Relaxed point defects in CaSi2B2O8 (Pnma)

Each is one defect in a periodic cell, named by the atoms that it adds and removes. Nearby atoms may have rearranged, and its site needn't be the most stable one. Unless it was free, the lattice is the bulk crystal's, which may come from another functional.

One interstitial Co atom (B16Ca8CoO64Si16, charge +2, atomic moments summing to 2.9 μB), loosely relaxed in r2SCAN:
105
Lattice="-8.0381 -7.7341 0 8.0381 -7.7341 0 0 -7.7341 8.7725" pbc="T T T"
O -1.477 -13.558 0.581
O 2.465 -11.598 0.591
O 2.468 -7.735 0.59
O -1.476 -5.778 0.585
Ca 0.876 -13.427 0.675
B -2.067 -12.24 0.675
O -5.623 -8.047 0.667
B -2.066 -7.096 0.677
B 5.944 -7.128 0.675
Ca 0.875 -5.907 0.675
B -2.095 -4.474 0.674
O 2.413 -3.554 0.668
O 7.029 -8.09 1.147
O -1.009 -3.51 1.147
O -1.015 -11.315 1.187
Co -6.74 -9.668 1.215
O -1.016 -8.023 1.186
O 4.109 -9.668 1.427
O -3.711 -9.668 1.544
O -3.237 -12.268 1.577
O 4.85 -12.189 1.632
O -3.235 -7.068 1.58
O 4.852 -7.146 1.635
Si 3.586 -11.177 1.685
Si -4.352 -11.143 1.735
Si -4.351 -8.193 1.735
Si 3.588 -8.159 1.685
Si -0.48 -15.85 2.685
O 0.809 -14.884 2.717
Si -0.442 -11.171 2.706
Si -0.442 -8.164 2.706
O 0.807 -4.451 2.719
Si -0.48 -3.483 2.684
O 0.149 -17.401 2.816
O 0.789 -12.219 2.786
O 0.789 -7.116 2.783
O 0.107 -9.667 2.935
O 3.004 -11.3 3.199
O -5.04 -11.242 3.196
O -5.039 -8.095 3.197
O 3.003 -8.036 3.198
B 1.932 -14.867 3.682
Ca -3.116 -13.551 3.728
Ca 4.924 -13.518 3.726
B -6.107 -12.202 3.682
B 1.939 -12.231 3.689
B 1.938 -7.105 3.688
O -1.576 -15.537 3.789
O 2.533 -13.561 3.763
O -1.599 -11.545 3.778
O 6.458 -11.529 3.786
O -1.596 -7.788 3.78
O 2.532 -5.775 3.761
O -2.589 -17.4 5.034
O 1.515 -15.478 4.957
O -6.521 -11.591 4.957
O 1.572 -11.646 5.001
Ca 3.07 -9.667 4.994
O 1.57 -7.69 4.999
B -1.971 -16.097 5.114
B -1.957 -10.999 5.103
B 6.066 -10.97 5.112
Ca -4.94 -9.668 5.105
O -2.547 -9.666 5.101
B -1.956 -8.334 5.105
O -3.013 -15.127 5.561
O 5.018 -15.121 5.569
O -3.022 -11.945 5.568
O 5.023 -11.94 5.559
O -0.117 -13.558 5.809
O -0.118 -5.777 5.81
O -0.836 -18.712 6.015
O -0.836 -16.091 6.018
O -0.804 -11.03 6.023
O -0.804 -8.305 6.026
Si 0.409 -19.739 6.07
Si 0.409 -15.064 6.071
Si 0.434 -12.066 6.073
Si 0.434 -7.268 6.073
O -4.814 -16.085 7.146
O 3.181 -16.071 7.128
Si -3.581 -15.03 7.072
Si 4.405 -15.023 7.07
Si -3.634 -12.047 7.07
Si 4.458 -12.038 7.071
O -4.858 -10.997 7.13
O 3.223 -10.984 7.148
O -4.163 -13.55 7.352
O 3.878 -13.519 7.353
O 0.987 -19.64 7.585
O 0.99 -15.16 7.585
O -6.966 -15.075 7.591
O 1.07 -11.992 7.592
Ca -1.191 -9.669 7.946
B -5.962 -16.055 7.965
B 2.075 -11.014 7.966
O 1.377 -9.667 8.006
B 2.063 -18.716 8.071
Ca -0.914 -17.402 8.111
B 2.064 -16.085 8.071
O -2.46 -19.361 8.163
O 1.475 -17.4 8.184
O -2.462 -15.442 8.165
O 5.527 -15.447 8.163
O -2.509 -11.625 8.161

One interstitial Co atom (B16Ca8CoO64Si16, charge +4, atomic moments summing to 0.9 μB), loosely relaxed in r2SCAN:
105
Lattice="-8.0381 -7.7341 0 8.0381 -7.7341 0 0 -7.7341 8.7725" pbc="T T T"
O -1.572 -13.552 0.541
B 5.615 -6.885 0.539
O -1.572 -5.783 0.542
B -2.422 -4.715 0.54
B -2.111 -12.161 0.641
O 2.477 -11.636 0.588
O 2.474 -7.699 0.589
B -2.112 -7.174 0.641
Ca 0.819 -13.446 0.686
O -5.753 -8.225 0.733
Ca 0.818 -5.888 0.685
O 2.286 -3.376 0.732
Co 0.943 -1.934 1.037
O 7.597 -8.382 1.108
O -0.441 -3.22 1.108
O -1.042 -11.332 1.198
O -1.045 -8.004 1.198
O 4.117 -9.667 1.381
O -3.333 -12.242 1.458
O -3.335 -7.092 1.459
O 4.844 -12.178 1.638
O 4.841 -7.154 1.637
Si 3.554 -11.149 1.689
O -3.72 -9.667 1.65
Si 3.552 -8.185 1.688
Si -4.422 -11.113 1.763
Si -4.423 -8.223 1.763
Si -0.274 -15.903 2.737
Si -0.451 -11.169 2.711
Si -0.452 -8.166 2.711
Si -0.274 -3.431 2.737
O 0.853 -14.767 2.827
O 0.802 -12.191 2.791
O 0.8 -7.143 2.791
O 0.854 -4.567 2.825
O 0.084 -9.667 2.928
O 0.485 -17.401 2.988
O 3 -11.246 3.203
O 2.999 -8.089 3.203
O -4.989 -11.341 3.254
O -4.991 -7.995 3.254
O -1.533 -15.631 3.681
Ca -3.074 -13.522 3.727
Ca 4.962 -13.546 3.726
B 1.937 -12.172 3.711
O 6.506 -11.437 3.682
B 1.936 -7.163 3.711
B 1.989 -14.785 3.754
O 2.575 -13.477 3.849
B -6.049 -12.283 3.754
O -1.602 -11.552 3.787
O -1.604 -7.783 3.787
O -5.464 -13.593 3.852
O -2.578 -17.401 5.011
O 1.582 -15.403 5.023
O -6.457 -11.665 5.023
O 1.551 -11.592 5.015
Ca 3.081 -9.667 5.023
O 1.55 -7.742 5.016
B -1.945 -16.111 5.053
B -1.963 -10.997 5.106
B 6.093 -10.957 5.054
Ca -4.958 -9.666 5.072
O -2.553 -9.668 5.105
B -1.965 -8.338 5.106
O -2.998 -15.148 5.511
O 5.042 -11.921 5.511
O 4.998 -15.128 5.555
O -3.037 -11.942 5.555
O -0.129 -13.541 5.825
O -0.13 -5.792 5.825
O -0.801 -18.71 5.942
O -0.801 -16.091 5.94
Si 0.412 -19.765 6.09
Si 0.412 -15.037 6.09
Si 0.426 -12.053 6.093
O -0.829 -11.034 6.052
O -0.831 -8.3 6.052
Si 0.425 -7.281 6.093
Si -3.562 -15.062 7.036
Si 4.343 -15.007 7.018
Si -3.693 -12.062 7.018
Si 4.477 -12.007 7.036
O 3.144 -16.067 7.123
O -4.892 -11.001 7.122
O -4.807 -16.094 7.208
O 3.233 -10.975 7.208
O -4.143 -13.579 7.328
O 3.895 -13.49 7.329
O 0.944 -19.621 7.619
O 0.941 -15.183 7.619
O -6.942 -15.054 7.599
O 1.097 -12.015 7.599
Ca -1.28 -9.667 7.942
O 1.301 -9.668 7.949
B -5.987 -16.065 7.978
B 2.052 -11.005 7.977
O -2.407 -19.327 8.101
B 2.047 -18.721 8.087
Ca -0.872 -17.401 8.082
B 2.046 -16.082 8.088
O -2.409 -15.476 8.102
O 1.488 -17.402 8.247
O 5.449 -15.41 8.179
O -2.589 -11.66 8.18
